Relaxed surfaces of Ba2ZnAs2 (Ibam)

Miller indices refer to the conventional cell with roughly a = 6.9 Å, b = 13.4 Å, c = 6.5 Å. A slab's termination, or an adsorbate's site, needn't be the most stable one. Unless it was free, the lattice is the bulk crystal's, which may come from another functional.

A (010) slab (8 As, 8 Ba and 4 Zn atoms), relaxed in r2SCAN+rVV10:
20
Lattice="6.5447 0 0 0 6.8735 0 0 0 26.2484" pbc="T T F"
Ba 3.272 1.438 7.926
Ba 0 5.435 7.926
As 0 2.016 8.357
As 3.272 4.858 8.357
Zn 1.636 3.437 9.792
Zn 4.909 3.437 9.792
As 3.272 2.045 11.205
As 0 4.829 11.205
Ba 0 1.33 11.635
Ba 3.272 5.544 11.635
Ba 3.272 2.107 14.613
Ba 0 4.767 14.613
As 0 1.392 15.043
As 3.272 5.482 15.043
Zn 1.636 0 16.457
Zn 4.909 0 16.457
As 3.272 1.421 17.891
As 0 5.453 17.891
Ba 0 1.999 18.322
Ba 3.272 4.875 18.322

A (110) slab (12 As, 12 Ba and 6 Zn atoms), relaxed in r2SCAN+rVV10:
30
Lattice="6.5447 0 0 3.2724 7.5425 0 0 0 33.46" pbc="T T F"
Ba 6.545 0.603 8.108
As 3.272 0.588 8.77
Ba 6.545 4.972 9.654
As 3.272 5.674 10.084
Zn 4.946 7.532 10.689
Zn 8.143 7.532 10.689
As 6.545 1.931 11.152
Ba 3.272 2.661 11.478
As 6.545 6.86 12.554
Ba 3.272 6.811 13.364
Ba 6.545 3.807 14.02
As 3.272 3.764 14.825
Ba 3.272 0.525 15.715
As 6.545 1.215 16.166
Zn 1.643 3.132 16.73
Zn 4.902 3.132 16.73
As 6.545 5.048 17.294
Ba 3.272 5.739 17.745
As 3.272 2.5 18.635
Ba 6.545 2.457 19.44
Ba 6.545 6.995 20.096
As 3.272 6.946 20.906
Ba 3.272 3.603 21.982
As 6.545 4.333 22.308
Zn 4.871 6.275 22.771
Zn 8.219 6.275 22.771
As 3.272 0.589 23.376
Ba 6.545 1.292 23.806
As 3.272 5.675 24.69
Ba 6.545 5.661 25.352

A (130) slab (12 As, 12 Ba and 6 Zn atoms), relaxed in r2SCAN+rVV10:
30
Lattice="6.5447 0 0 3.2724 12.3036 0 0 0 28.7124" pbc="T T F"
Ba 6.545 5.411 8.09
As 3.272 5.518 8.736
As 6.545 7.815 10.244
Ba 3.272 8.528 10.18
Zn 1.654 5.849 10.711
Zn 4.891 5.849 10.711
Ba 3.272 3.112 10.957
As 6.545 3.926 11.003
Ba 6.545 10.721 11.793
As 3.272 11.035 12.409
As 3.272 6.204 12.651
Ba 6.545 6.539 13.387
Ba 6.545 1.955 13.7
As 3.272 1.133 13.809
Zn 4.843 11.52 14.356
Zn 8.247 11.52 14.356
As 6.545 9.603 14.903
Ba 3.272 8.781 15.013
Ba 3.272 4.197 15.326
As 6.545 4.532 16.061
As 3.272 12.004 16.304
Ba 3.272 0.015 16.919
As 3.272 6.809 17.709
Ba 6.545 7.624 17.755
Zn 1.618 4.887 18.002
Zn 4.927 4.887 18.002
Ba 6.545 2.208 18.532
As 3.272 2.92 18.468
As 6.545 5.218 19.976
Ba 3.272 5.324 20.622
